Relaxed structures: Cm InGa3N4(010) [wurtzite (11-20)] on I41/amd TiO2(112)

1 cell of InGa3N4(010) on 2 of TiO2(112), with [001] along [11-1]; the film is strained by +0.4% and −3.8% in the plane and +1.6% along its normal. The learned potential PET-MAD placed the film on the substrate, for up to three pairs of terminations. DFT then relaxed up to 6 Å on each side of the interface, with the rest of the substrate held and the rest of the film rigid, and the same atoms of each slab alone.

The strained slab of Cm InGa3N4(010) [wurtzite (11-20)] alone (42 Ga, 14 In and 56 N atoms), relaxed in r2SCAN+rVV10:
112
Lattice="0 5.4594 0 -10.7065 0 0 0 0 35.84" pbc="T T F"
N -9.859 1.896 6.951
In -5.365 0.124 7.075
N -4.539 2.025 7.127
N -7.4 5.458 7.188
N -1.852 0.125 7.305
Ga -0.012 0.306 7.373
Ga -8.085 1.702 7.426
Ga -2.755 1.743 7.472
In -10.635 2.838 8.682
N -4.497 4.558 8.703
N -7.259 2.785 8.826
Ga -5.254 2.799 8.754
Ga -7.967 4.615 8.809
Ga -2.57 4.64 8.827
N -9.916 4.79 8.823
N -2.032 2.807 8.884
In -5.287 0.038 10.424
N -9.851 1.872 10.412
N -7.407 0.037 10.486
Ga -10.616 0.118 10.478
N -1.914 0.088 10.495
Ga -7.924 1.904 10.499
Ga -2.659 1.914 10.508
N -4.607 2.037 10.458
In -10.655 2.784 12.118
N -7.259 2.823 12.119
Ga -5.263 2.825 12.118
N -2.068 2.782 12.119
N -4.479 4.566 12.118
Ga -8.016 4.654 12.118
Ga -2.555 4.66 12.118
N -9.963 4.766 12.118
Ga -10.616 0.095 13.776
N -7.421 0.052 13.777
In -5.302 0.054 13.776
N -1.906 0.093 13.777
N -9.832 1.837 13.776
Ga -7.909 1.931 13.776
Ga -2.663 1.924 13.777
N -4.61 2.036 13.776
In -10.655 2.784 15.434
N -7.259 2.823 15.435
Ga -5.263 2.825 15.434
N -2.068 2.782 15.435
N -4.479 4.566 15.434
Ga -8.016 4.654 15.434
Ga -2.555 4.66 15.434
N -9.963 4.766 15.434
Ga -10.616 0.095 17.092
N -7.421 0.052 17.093
In -5.302 0.054 17.092
N -1.906 0.093 17.093
N -9.832 1.837 17.092
Ga -7.909 1.931 17.092
Ga -2.663 1.924 17.092
N -4.61 2.036 17.092
N -9.963 4.766 18.75
In -10.655 2.784 18.75
N -7.259 2.823 18.751
Ga -5.263 2.825 18.75
N -2.068 2.782 18.751
N -4.479 4.566 18.75
Ga -8.016 4.654 18.75
Ga -2.555 4.66 18.75
Ga -10.616 0.095 20.408
N -7.421 0.052 20.409
In -5.302 0.054 20.408
N -1.906 0.093 20.409
N -9.832 1.837 20.408
Ga -7.909 1.931 20.408
Ga -2.663 1.924 20.408
N -4.61 2.036 20.408
In -10.655 2.784 22.066
N -7.259 2.823 22.067
Ga -5.263 2.825 22.066
N -2.068 2.782 22.067
N -4.479 4.566 22.066
Ga -8.016 4.654 22.066
Ga -2.555 4.66 22.066
N -9.963 4.766 22.066
Ga -10.616 0.095 23.724
N -7.421 0.052 23.724
In -5.302 0.054 23.724
N -1.906 0.093 23.724
N -9.832 1.837 23.724
Ga -7.909 1.931 23.724
Ga -2.663 1.924 23.724
N -4.61 2.036 23.724
N -7.265 2.818 25.349
Ga -8.012 4.642 25.335
Ga -2.569 4.636 25.343
In -10.641 2.772 25.411
Ga -5.264 2.847 25.362
N -2.058 2.767 25.364
N -4.497 4.601 25.428
N -9.963 4.77 25.389
N -7.389 0.076 26.96
N -1.903 0.052 27.023
Ga -7.915 1.914 27.012
Ga -2.616 1.886 27.039
N -4.566 2.062 27.02
Ga -10.601 0.074 27.093
N -9.845 1.833 27.129
In -5.281 0.109 27.155
Ga -2.728 4.434 28.422
Ga -8.099 4.475 28.379
N -7.199 2.852 28.538
Ga -5.362 3.041 28.464
N -2.048 2.724 28.668
In -0.015 2.875 28.738
N -9.882 4.774 28.73
N -4.505 4.632 28.885
